Relaxed point defects in WBS3 (R3m)

Each is one defect in a periodic cell, named by the atoms that it adds and removes. Nearby atoms may have rearranged, and its site needn't be the most stable one. Unless it was free, the lattice is the bulk crystal's, which may come from another functional.

One interstitial H atom (B24HS72W24, charge -1), loosely relaxed in r2SCAN+rVV10:
121
Lattice="9.3861 5.4191 0 9.3861 -5.4191 0 4.6931 -0.9032 -19.3151" pbc="T T T"
S 9.392 -3.62 -19.227
S 12.516 -3.617 -19.223
S 15.645 -3.61 -19.223
S 4.693 -0.909 -19.231
S 7.825 -0.91 -19.23
S 10.949 -0.905 -19.233
S 14.091 -0.914 -19.229
S 17.199 -0.915 -19.23
S 20.341 -0.904 -19.233
S 9.388 1.802 -19.222
S 12.513 1.8 -19.226
S 15.645 1.803 -19.222
W 12.52 -5.424 -17.651
W 10.954 -2.705 -17.652
W 6.259 -0.006 -17.663
W 9.385 -0.006 -17.65
W 12.522 -0.016 -17.667
W 18.767 -0.016 -17.669
W 10.949 2.714 -17.651
W 7.827 -2.714 -17.649
W 14.089 -2.706 -17.633
W 17.201 -2.705 -17.633
W 15.645 -0.017 -17.634
W 14.078 2.707 -17.649
S 9.388 -3.629 -16.077
S 12.51 -3.619 -16.073
S 15.645 -3.601 -16.052
S 4.696 -0.905 -16.071
S 7.82 -0.905 -16.072
S 10.959 -0.905 -16.071
S 20.33 -0.903 -16.072
S 9.393 1.8 -16.074
S 12.515 1.79 -16.078
S 15.644 1.809 -16.073
S 14.129 -0.935 -16.028
S 17.153 -0.938 -16.023
H 15.669 -1.644 -14.998
S 12.513 -5.42 -12.952
S 7.818 -2.715 -12.951
S 10.95 -2.712 -12.951
S 14.085 -2.708 -12.952
S 17.198 -2.708 -12.951
S 6.255 -0.001 -12.95
S 9.382 -0.001 -12.952
S 10.945 2.707 -12.951
S 14.077 2.704 -12.951
S 12.515 -0.003 -12.948
S 15.64 -0.007 -12.944
S 18.767 -0.003 -12.949
W 10.949 -4.517 -11.375
W 14.076 -4.514 -11.372
W 6.254 -1.809 -11.374
W 9.383 -1.807 -11.375
W 12.515 -1.809 -11.371
W 15.641 -1.806 -11.367
W 18.767 -1.809 -11.371
W 7.819 0.905 -11.371
W 10.946 0.902 -11.375
W 14.079 0.902 -11.367
W 17.203 0.902 -11.368
W 12.512 3.612 -11.375
S 12.512 -5.422 -9.796
S 7.819 -2.71 -9.795
S 10.947 -2.712 -9.797
S 14.076 -2.712 -9.79
S 17.206 -2.713 -9.789
S 6.254 -0.003 -9.796
S 9.384 -0.003 -9.796
S 12.51 -0.003 -9.795
S 15.641 0 -9.787
S 18.771 -0.003 -9.796
S 10.948 2.706 -9.796
S 14.075 2.709 -9.794
S 10.952 -4.517 -6.543
S 6.259 -1.808 -6.542
S 9.387 -1.808 -6.542
S 12.516 -1.808 -6.542
S 15.645 -1.808 -6.541
S 4.694 0.902 -6.542
S 7.823 0.902 -6.543
S 10.952 0.902 -6.542
S 14.081 0.902 -6.543
S 17.209 0.902 -6.542
S 9.388 3.611 -6.542
S 12.516 3.611 -6.542
B 7.824 -2.708 -5.722
B 10.952 -2.708 -5.723
B 14.081 -2.708 -5.722
B 3.13 0.001 -5.723
B 6.259 0.001 -5.723
B 9.388 0.002 -5.723
B 12.517 0.002 -5.723
B 15.645 0.001 -5.722
B 18.774 0.002 -5.723
B 7.824 2.711 -5.722
B 10.952 2.711 -5.722
B 14.081 2.711 -5.723
B 7.824 -2.709 -4.027
B 10.952 -2.708 -4.028
B 14.081 -2.708 -4.027
B 3.13 0.001 -4.028
B 6.259 0.001 -4.028
B 9.388 0.001 -4.028
B 12.516 0.001 -4.028
B 15.645 0.001 -4.028
B 18.774 0.001 -4.028
B 7.824 2.71 -4.028
B 10.952 2.71 -4.027
B 14.081 2.71 -4.028
S 9.389 -3.609 -3.209
S 12.517 -3.609 -3.209
S 4.695 -0.899 -3.21
S 7.824 -0.899 -3.209
S 10.953 -0.9 -3.212
S 14.081 -0.899 -3.209
S 17.21 -0.899 -3.21
S 6.26 1.81 -3.209
S 9.388 1.81 -3.209
S 12.517 1.81 -3.209
S 15.646 1.81 -3.209
S 10.953 4.52 -3.209

One interstitial H atom (B24HS72W24, atomic moments summing to 0.7 μB), loosely relaxed in r2SCAN+rVV10:
121
Lattice="9.3861 5.4191 0 9.3861 -5.4191 0 4.6931 -0.9032 -19.3151" pbc="T T T"
S 9.386 -3.598 -19.263
S 20.348 -0.909 -19.264
S 12.513 -3.612 -19.243
S 15.642 -3.613 -19.232
S 7.816 -0.908 -19.236
S 10.943 -0.897 -19.241
S 14.077 -0.902 -19.233
S 17.193 -0.911 -19.222
S 9.374 1.807 -19.229
S 12.506 1.805 -19.234
S 15.636 1.797 -19.23
S 14.078 4.507 -19.242
W 12.514 -5.424 -17.671
W 7.818 -2.722 -17.663
W 10.946 -2.708 -17.671
W 14.072 -2.714 -17.659
W 6.248 -0.01 -17.663
W 9.378 -0.004 -17.659
W 12.504 -0.004 -17.662
W 18.79 0.011 -17.721
W 10.938 2.714 -17.662
W 14.072 2.705 -17.659
W 17.194 -2.714 -17.639
W 15.632 -0.01 -17.64
S 9.384 -3.631 -16.101
S 12.504 -3.618 -16.092
S 15.625 -3.633 -16.08
S 4.681 -0.907 -16.084
S 7.815 -0.913 -16.086
S 10.94 -0.91 -16.085
S 14.055 -0.909 -16.078
S 20.319 -0.894 -16.1
S 9.386 1.8 -16.078
S 12.502 1.807 -16.086
S 15.636 1.811 -16.078
S 17.122 -0.95 -15.982
H 16.215 -1.467 -14.996
S 12.507 -5.428 -12.94
S 7.815 -2.721 -12.937
S 10.943 -2.718 -12.94
S 14.074 -2.717 -12.938
S 17.203 -2.723 -12.927
S 6.25 -0.01 -12.938
S 9.378 -0.009 -12.937
S 12.506 -0.008 -12.938
S 15.634 -0.004 -12.926
S 18.762 -0.011 -12.936
S 10.941 2.702 -12.937
S 14.071 2.7 -12.938
W 10.943 -4.526 -11.364
W 14.071 -4.526 -11.363
W 6.249 -1.817 -11.362
W 9.379 -1.817 -11.363
W 12.507 -1.817 -11.363
W 15.635 -1.817 -11.356
W 18.766 -1.816 -11.356
W 7.813 0.89 -11.358
W 10.942 0.893 -11.362
W 14.068 0.894 -11.358
W 17.201 0.894 -11.356
W 12.507 3.603 -11.363
S 12.507 -5.427 -9.787
S 7.815 -2.716 -9.783
S 10.943 -2.719 -9.787
S 14.07 -2.72 -9.784
S 17.2 -2.72 -9.78
S 6.247 -0.01 -9.784
S 9.38 -0.011 -9.784
S 12.505 -0.01 -9.784
S 15.634 -0.008 -9.78
S 18.767 -0.008 -9.782
S 10.945 2.7 -9.784
S 14.07 2.702 -9.784
S 10.952 -4.516 -6.541
S 6.259 -1.807 -6.54
S 9.388 -1.807 -6.54
S 12.517 -1.807 -6.54
S 15.645 -1.807 -6.54
S 4.695 0.903 -6.54
S 7.823 0.903 -6.541
S 10.952 0.903 -6.54
S 14.081 0.903 -6.54
S 17.21 0.903 -6.54
S 9.388 3.612 -6.54
S 12.517 3.612 -6.54
B 7.824 -2.707 -5.722
B 10.953 -2.707 -5.722
B 14.081 -2.707 -5.722
B 3.131 0.003 -5.722
B 6.26 0.003 -5.722
B 9.388 0.003 -5.723
B 12.517 0.002 -5.722
B 15.645 0.002 -5.722
B 18.775 0.003 -5.723
B 7.824 2.712 -5.723
B 10.953 2.712 -5.722
B 14.081 2.712 -5.722
B 7.824 -2.708 -4.026
B 10.953 -2.708 -4.027
B 14.081 -2.708 -4.026
B 3.131 0.002 -4.027
B 6.26 0.002 -4.027
B 9.388 0.002 -4.027
B 12.517 0.002 -4.026
B 15.645 0.002 -4.026
B 18.775 0.002 -4.027
B 7.824 2.711 -4.027
B 10.953 2.711 -4.026
B 14.081 2.711 -4.026
S 9.389 -3.608 -3.209
S 12.517 -3.608 -3.209
S 4.696 -0.898 -3.209
S 7.824 -0.898 -3.209
S 10.953 -0.899 -3.209
S 14.081 -0.898 -3.208
S 17.211 -0.899 -3.21
S 6.26 1.811 -3.209
S 9.389 1.811 -3.209
S 12.517 1.811 -3.208
S 15.646 1.811 -3.209
S 10.953 4.521 -3.209

One interstitial H atom (B50HS150W50, charge +1), relaxed in r2SCAN+rVV10:
251
Lattice="-15.6436 0 0 -7.8218 -13.5477 0 -7.8218 -4.5159 19.3151" pbc="T T T"
S -23.465 -13.548 0.077
S -20.337 -13.548 0.076
S -17.208 -13.548 0.076
S -14.079 -13.548 0.076
S -10.95 -13.548 0.076
S -21.901 -10.838 0.077
S -18.772 -10.838 0.076
S -15.644 -10.838 0.076
S -12.515 -10.838 0.076
S -9.386 -10.838 0.077
S -20.337 -8.128 0.076
S -17.208 -8.128 0.076
S -14.079 -8.128 0.076
S -10.95 -8.128 0.077
S -7.822 -8.128 0.077
S -18.772 -5.419 0.076
S -15.644 -5.419 0.076
S -12.514 -5.419 0.076
S -9.386 -5.419 0.077
S -6.258 -5.419 0.077
S -17.208 -2.709 0.077
S -14.079 -2.709 0.077
S -10.95 -2.71 0.077
S -7.822 -2.71 0.077
S -4.693 -2.71 0.076
W -21.901 -12.644 1.652
W -18.772 -12.644 1.652
W -15.643 -12.644 1.652
W -12.515 -12.644 1.652
W -9.386 -12.644 1.652
W -20.337 -9.935 1.652
W -17.208 -9.935 1.652
W -14.079 -9.935 1.652
W -10.95 -9.935 1.652
W -7.822 -9.935 1.652
W -18.772 -7.225 1.652
W -15.643 -7.225 1.651
W -12.514 -7.225 1.652
W -9.386 -7.225 1.652
W -6.257 -7.225 1.652
W -17.208 -4.516 1.652
W -14.079 -4.516 1.652
W -10.95 -4.516 1.652
W -7.822 -4.516 1.652
W -4.693 -4.516 1.652
W -15.644 -1.806 1.652
W -12.515 -1.806 1.652
W -9.386 -1.806 1.652
W -6.257 -1.806 1.652
W -3.129 -1.806 1.652
S -23.465 -13.548 3.228
S -20.337 -13.548 3.228
S -17.208 -13.548 3.227
S -14.079 -13.548 3.227
S -10.951 -13.548 3.228
S -21.901 -10.838 3.228
S -18.773 -10.838 3.227
S -15.644 -10.838 3.227
S -12.515 -10.838 3.227
S -9.386 -10.838 3.228
S -20.337 -8.128 3.228
S -17.208 -8.128 3.227
S -14.079 -8.128 3.227
S -10.95 -8.128 3.228
S -7.822 -8.128 3.228
S -18.773 -5.419 3.228
S -15.644 -5.419 3.227
S -12.515 -5.419 3.228
S -9.386 -5.419 3.228
S -6.258 -5.419 3.228
S -17.208 -2.71 3.228
S -14.079 -2.71 3.228
S -10.95 -2.71 3.228
S -7.822 -2.71 3.228
S -4.693 -2.71 3.228
S -18.783 -12.654 6.362
S -15.645 -12.678 6.357
S -12.507 -12.654 6.362
S -21.904 -12.648 6.369
S -9.387 -12.648 6.369
S -20.345 -9.936 6.368
S -17.235 -9.924 6.356
S -14.056 -9.924 6.356
S -10.945 -9.937 6.368
S -7.824 -9.938 6.368
S -18.779 -7.224 6.368
S -15.645 -7.218 6.361
S -12.511 -7.224 6.368
S -9.386 -7.228 6.369
S -6.261 -7.228 6.369
S -17.21 -4.519 6.369
S -14.08 -4.519 6.369
S -10.952 -4.52 6.368
S -7.823 -4.521 6.369
S -4.695 -4.52 6.368
S -15.645 -1.81 6.368
S -12.517 -1.812 6.369
S -9.39 -1.817 6.368
S -6.257 -1.817 6.368
S -3.13 -1.811 6.369
W -25.031 -14.455 7.945
W -21.903 -14.455 7.945
W -18.774 -14.456 7.945
W -15.645 -14.474 7.945
W -12.516 -14.455 7.945
W -17.238 -11.761 7.946
W -14.052 -11.762 7.945
W -23.467 -11.743 7.945
W -20.339 -11.744 7.945
W -10.951 -11.744 7.945
W -21.906 -9.034 7.945
W -18.789 -9.026 7.946
W -15.646 -9 7.945
W -12.501 -9.026 7.946
W -9.384 -9.035 7.945
W -20.34 -6.323 7.945
W -17.21 -6.325 7.945
W -14.079 -6.326 7.945
W -10.95 -6.323 7.945
W -7.823 -6.326 7.945
W -18.775 -3.617 7.945
W -15.645 -3.616 7.945
W -12.515 -3.618 7.945
W -9.389 -3.62 7.945
W -6.258 -3.62 7.945
H -15.642 -10.842 7.951
S -26.595 -15.359 9.522
S -23.467 -15.358 9.523
S -20.338 -15.359 9.522
S -17.212 -15.365 9.524
S -14.078 -15.365 9.524
S -18.783 -12.654 9.529
S -15.645 -12.679 9.536
S -12.507 -12.654 9.529
S -25.03 -12.648 9.522
S -21.904 -12.648 9.522
S -23.467 -9.938 9.524
S -20.345 -9.937 9.523
S -17.235 -9.924 9.536
S -14.056 -9.924 9.536
S -10.945 -9.937 9.524
S -21.904 -7.228 9.523
S -18.779 -7.223 9.524
S -15.645 -7.218 9.53
S -12.511 -7.224 9.524
S -9.386 -7.228 9.523
S -20.338 -4.52 9.524
S -17.21 -4.519 9.522
S -14.08 -4.519 9.522
S -10.952 -4.52 9.524
S -7.823 -4.521 9.523
S -25.03 -14.451 12.779
S -21.901 -14.451 12.779
S -18.772 -14.451 12.78
S -15.644 -14.452 12.78
S -12.515 -14.451 12.78
S -23.465 -11.742 12.779
S -20.337 -11.742 12.78
S -17.208 -11.742 12.781
S -14.079 -11.742 12.781
S -10.95 -11.742 12.78
S -21.901 -9.032 12.779
S -18.773 -9.032 12.78
S -15.644 -9.032 12.781
S -12.515 -9.032 12.781
S -9.386 -9.032 12.779
S -20.337 -6.323 12.779
S -17.208 -6.323 12.78
S -14.079 -6.323 12.78
S -10.951 -6.323 12.779
S -7.822 -6.323 12.779
S -18.772 -3.613 12.779
S -15.644 -3.613 12.779
S -12.515 -3.613 12.779
S -9.386 -3.613 12.779
S -6.258 -3.613 12.779
B -26.593 -15.354 13.595
B -23.465 -15.354 13.595
B -20.337 -15.354 13.595
B -17.208 -15.355 13.596
B -14.079 -15.355 13.596
B -25.029 -12.645 13.595
B -21.901 -12.645 13.595
B -18.773 -12.645 13.596
B -15.643 -12.645 13.596
B -12.514 -12.645 13.596
B -23.465 -9.935 13.595
B -20.337 -9.935 13.596
B -17.208 -9.934 13.596
B -14.078 -9.935 13.596
B -10.95 -9.935 13.596
B -21.901 -7.225 13.595
B -18.772 -7.225 13.596
B -15.643 -7.225 13.596
B -12.514 -7.225 13.596
B -9.386 -7.225 13.595
B -20.336 -4.516 13.595
B -17.208 -4.515 13.595
B -14.079 -4.515 13.596
B -10.95 -4.516 13.595
B -7.822 -4.516 13.595
B -26.593 -15.354 15.291
B -23.465 -15.354 15.291
B -20.336 -15.354 15.291
B -17.207 -15.354 15.292
B -14.078 -15.354 15.292
B -25.029 -12.644 15.291
B -21.9 -12.644 15.291
B -18.772 -12.644 15.292
B -15.643 -12.644 15.292
B -12.514 -12.644 15.292
B -23.465 -9.935 15.291
B -20.336 -9.935 15.292
B -17.207 -9.935 15.292
B -14.078 -9.935 15.292
B -10.95 -9.935 15.292
B -21.9 -7.225 15.291
B -18.772 -7.225 15.292
B -15.643 -7.225 15.292
B -12.514 -7.225 15.292
B -9.385 -7.225 15.291
B -20.336 -4.516 15.291
B -17.207 -4.516 15.291
B -14.079 -4.516 15.291
B -10.95 -4.516 15.291
B -7.821 -4.516 15.291
S -28.157 -16.256 16.106
S -25.029 -16.256 16.106
S -21.9 -16.256 16.106
S -18.771 -16.256 16.106
S -15.643 -16.256 16.106
S -26.593 -13.547 16.106
S -23.464 -13.547 16.106
S -20.336 -13.547 16.106
S -17.207 -13.547 16.107
S -14.078 -13.547 16.107
S -25.029 -10.837 16.106
S -21.9 -10.837 16.106
S -18.771 -10.837 16.107
S -15.643 -10.837 16.107
S -12.514 -10.837 16.107
S -23.464 -8.128 16.106
S -20.336 -8.128 16.106
S -17.207 -8.127 16.107
S -14.078 -8.127 16.107
S -10.949 -8.127 16.106
S -21.9 -5.418 16.106
S -18.771 -5.418 16.106
S -15.643 -5.418 16.106
S -12.514 -5.418 16.106
S -9.385 -5.418 16.106
